Relaxed surfaces of CoNi (Pnma)

Miller indices refer to the conventional cell with roughly a = 4.2 Å, b = 4.0 Å, c = 4.9 Å. A slab's termination, or an adsorbate's site, needn't be the most stable one. Unless it was free, the lattice is the bulk crystal's, which may come from another functional.

A (010) slab (12 Co and 12 Ni atoms, net moment 28.7 μB), relaxed in PBEsol:
24
Lattice="4.2346 0 0 0 4.9406 0 0 0 23.9605" pbc="T T F"
Ni 1.771 0.621 7.025
Ni 3.888 1.849 7.025
Co 1.781 3.073 7.062
Co 3.899 4.338 7.062
Co 0.336 0.621 8.99
Co 2.453 1.85 8.99
Ni 0.342 3.08 8.998
Ni 2.459 4.331 8.998
Ni 1.777 0.615 10.985
Ni 3.894 1.855 10.985
Co 1.785 3.089 10.985
Co 3.902 4.321 10.985
Co 0.333 0.619 12.975
Co 2.45 1.851 12.975
Ni 0.34 3.086 12.975
Ni 2.458 4.325 12.975
Ni 1.775 0.61 14.962
Ni 3.892 1.861 14.962
Co 1.782 3.091 14.97
Co 3.899 4.32 14.97
Co 0.336 0.602 16.898
Co 2.453 1.868 16.898
Ni 0.346 3.091 16.935
Ni 2.463 4.32 16.935

A (100) slab (12 Co and 12 Ni atoms, net moment 28.5 μB), relaxed in PBEsol:
24
Lattice="3.9762 0 0 0 4.9406 0 0 0 25.2852" pbc="T T F"
Co 2.982 1.857 7.129
Ni 2.982 4.313 7.095
Ni 0.994 0.616 7.649
Co 0.994 3.101 7.688
Co 2.982 0.612 9.134
Ni 2.982 3.089 9.153
Ni 0.994 1.85 9.792
Co 0.994 4.325 9.796
Co 2.982 1.848 11.254
Ni 2.982 4.329 11.252
Ni 0.994 0.616 11.924
Co 0.994 3.086 11.903
Co 2.982 0.615 13.382
Ni 2.982 3.086 13.361
Ni 0.994 1.859 14.033
Co 0.994 4.318 14.031
Co 2.982 1.855 15.489
Ni 2.982 4.321 15.493
Ni 0.994 0.618 16.132
Co 0.994 3.083 16.151
Co 2.982 0.631 17.597
Ni 2.982 3.086 17.637
Ni 0.994 1.843 18.19
Co 0.994 4.328 18.157

A (102) slab (20 Co and 20 Ni atoms, net moment 47.9 μB), relaxed in PBEsol:
40
Lattice="3.9762 0 0 0 9.8049 0 0 0 23.2883" pbc="T T F"
Co 0.994 2.482 7.14
Ni 0.994 4.934 7.113
Ni 0.994 7.368 7.122
Co 0.994 9.798 7.128
Ni 2.982 1.252 7.709
Ni 2.982 3.698 7.681
Co 2.982 6.159 7.711
Co 2.982 8.618 7.729
Ni 0.994 1.229 9.165
Co 0.994 3.68 9.15
Co 0.994 6.125 9.161
Ni 0.994 8.578 9.181
Co 2.982 0.02 9.858
Co 2.982 2.484 9.857
Ni 2.982 4.922 9.87
Ni 2.982 7.361 9.854
Ni 0.994 2.435 11.291
Ni 0.994 4.885 11.294
Co 0.994 7.33 11.288
Co 0.994 9.784 11.286
Ni 2.982 1.223 11.998
Co 2.982 3.678 12.002
Co 2.982 6.133 12
Ni 2.982 8.578 11.994
Co 0.994 1.174 13.432
Co 0.994 3.638 13.43
Ni 0.994 6.101 13.434
Ni 0.994 8.541 13.419
Ni 2.982 2.429 14.123
Ni 2.982 4.884 14.107
Co 2.982 7.338 14.128
Co 2.982 9.782 14.138
Ni 0.994 2.406 15.579
Co 0.994 4.845 15.56
Co 0.994 7.303 15.577
Ni 0.994 9.765 15.607
Co 2.982 1.176 16.148
Co 2.982 3.664 16.161
Ni 2.982 6.094 16.166
Ni 2.982 8.528 16.175

A (210) slab (24 Co and 24 Ni atoms, net moment 57.3 μB), relaxed in PBEsol:
48
Lattice="4.9406 0 0 0 9.0096 0 0 0 23.7125" pbc="T T F"
Co 1.833 3.717 7.093
Ni 4.312 3.714 7.08
Co 0.638 8.222 7.093
Ni 3.098 8.219 7.08
Ni 1.864 1.273 7.341
Ni 0.606 5.778 7.341
Co 4.336 1.26 7.374
Co 3.075 5.765 7.374
Co 0.617 2.698 8.867
Ni 3.08 2.705 8.876
Co 1.853 7.203 8.867
Ni 4.331 7.21 8.876
Ni 0.619 0.286 9.219
Co 3.093 0.279 9.21
Ni 1.851 4.791 9.219
Co 4.318 4.784 9.21
Co 1.852 1.717 10.753
Ni 4.324 1.714 10.76
Co 0.618 6.221 10.753
Ni 3.087 6.219 10.76
Ni 0.613 3.788 11.088
Co 3.089 3.788 11.093
Ni 1.857 8.293 11.088
Co 4.322 8.293 11.093
Co 0.619 0.716 12.619
Ni 3.083 0.716 12.625
Co 1.851 5.221 12.619
Ni 4.327 5.221 12.625
Ni 1.854 2.791 12.953
Co 4.323 2.788 12.959
Ni 0.616 7.296 12.953
Co 3.088 7.293 12.959
Co 0.622 4.226 14.503
Ni 3.089 4.219 14.493
Co 1.848 8.731 14.503
Ni 4.321 8.724 14.493
Ni 0.609 1.8 14.836
Co 3.087 1.806 14.846
Ni 1.861 6.305 14.836
Co 4.324 6.311 14.846
Co 1.866 3.244 16.339
Co 0.604 7.749 16.339
Ni 4.334 3.231 16.372
Ni 3.076 7.736 16.372
Ni 1.842 0.791 16.633
Co 4.303 0.788 16.619
Ni 0.628 5.296 16.633
Co 3.108 5.292 16.619
